Relaxed crystal structures

PbSi7N10 (Pc), relaxed in r2SCAN:
{"group": "Pc", "cell": {"a": 6.868, "b": 6.72, "c": 9.66, "beta": 105.89}, "sites": [["Pb", "2a", -0.0018, 0.06, 0.0008], ["Si", "2a", 0.0814, 0.375, 0.2886], ["Si", "2a", 0.2671, 0.3706, 0.6049], ["Si", "2a", 0.3944, 0.0248, 0.2701], ["Si", "2a", 0.4474, 0.3708, 0.9083], ["Si", "2a", 0.5738, 0.0254, 0.5803], ["Si", "2a", 0.6353, 0.3813, 0.2123], ["Si", "2a", 0.8235, 0.398, 0.5206], ["N", "2a", 0.0469, 0.3818, 0.4651], ["N", "2a", 0.1812, 0.1561, 0.2546], ["N", "2a", 0.2317, 0.4224, 0.7721], ["N", "2a", 0.3634, 0.1352, 0.6216], ["N", "2a", 0.4378, 0.4649, 0.0716], ["N", "2a", 0.4825, 0.1164, 0.9249], ["N", "2a", 0.6055, 0.1318, 0.2284], ["N", "2a", 0.6456, 0.4988, 0.3717], ["N", "2a", 0.7715, 0.1659, 0.5704], ["N", "2a", 0.8537, 0.4214, 0.1582]]}

Cd3N2 (Ia-3), no spin, relaxed in r2SCAN:
{"group": "Ia-3", "cell": {"a": 10.846}, "sites": [["Cd", "48e", 0.3979, 0.1549, 0.3772], ["N", "8b", 0.25, 0.25, 0.25], ["N", "24d", 0.9703, 0, 0.25]]}

Nd3Si6N11 (P4bm), relaxed in r2SCAN:
{"group": "P4bm", "cell": {"a": 10.083, "c": 4.858}, "sites": [["Nd", "2a", 0, 0, 0], ["Nd", "4c", 0.1819, 0.6819, 0.0168], ["Si", "4c", 0.3826, 0.8826, 0.0542], ["Si", "8d", 0.079, 0.2091, 0.5438], ["N", "2b", 0.5, 0, 0.0826], ["N", "4c", 0.3467, 0.8467, 0.708], ["N", "8d", 0.0761, 0.2297, 0.1909], ["N", "8d", 0.0796, 0.8206, 0.6551]]}

Mg2Si5N8 (Pmn21), relaxed in r2SCAN:
{"group": "Pmn2_1", "cell": {"a": 5.682, "b": 6.82, "c": 9.305}, "sites": [["Mg", "2a", 0, 0.9983, 0.02], ["Mg", "2a", 0, 1.0358, 0.3288], ["Si", "4b", 0.249, 0.6583, 0.6778], ["Si", "2a", 0, 0.0541, 0.6753], ["Si", "2a", 0, 0.4233, 0.4593], ["Si", "2a", 0, 0.4039, 0.8995], ["N", "2a", 0, 0.1854, 0.5168], ["N", "4b", 0.2515, 0.9099, 0.6706], ["N", "4b", 0.2475, 0.4469, 0.0084], ["N", "2a", 0, 0.578, 0.7653], ["N", "2a", 0, 0.1683, 0.8403], ["N", "2a", 0, 0.4114, 0.2713]]}

Mg2Si5N8 (P21), relaxed in r2SCAN:
{"group": "P2_1", "cell": {"a": 6.594, "b": 9.313, "c": 5.607, "beta": 88.37}, "sites": [["Mg", "2a", 0.9822, 0.02, 0.6875], ["Mg", "2a", 0.0016, 0.3412, 0.8183], ["Si", "2a", 0.6459, 0.6818, 0.9991], ["Si", "2a", 0.6726, 0.6923, 0.4954], ["Si", "2a", 0.0548, 0.6815, 0.7497], ["Si", "2a", 0.424, 0.4652, 0.7327], ["Si", "2a", 0.3992, 0.9087, 0.77], ["N", "2a", 0.1812, 0.5213, 0.683], ["N", "2a", 0.9, 0.6517, 0.9977], ["N", "2a", 0.9304, 0.7092, 0.4864], ["N", "2a", 0.4841, 0.0209, 0.995], ["N", "2a", 0.4043, 0.0112, 0.5038], ["N", "2a", 0.5734, 0.7721, 0.7477], ["N", "2a", 0.1592, 0.8466, 0.8322], ["N", "2a", 0.4232, 0.2787, 0.7484]]}
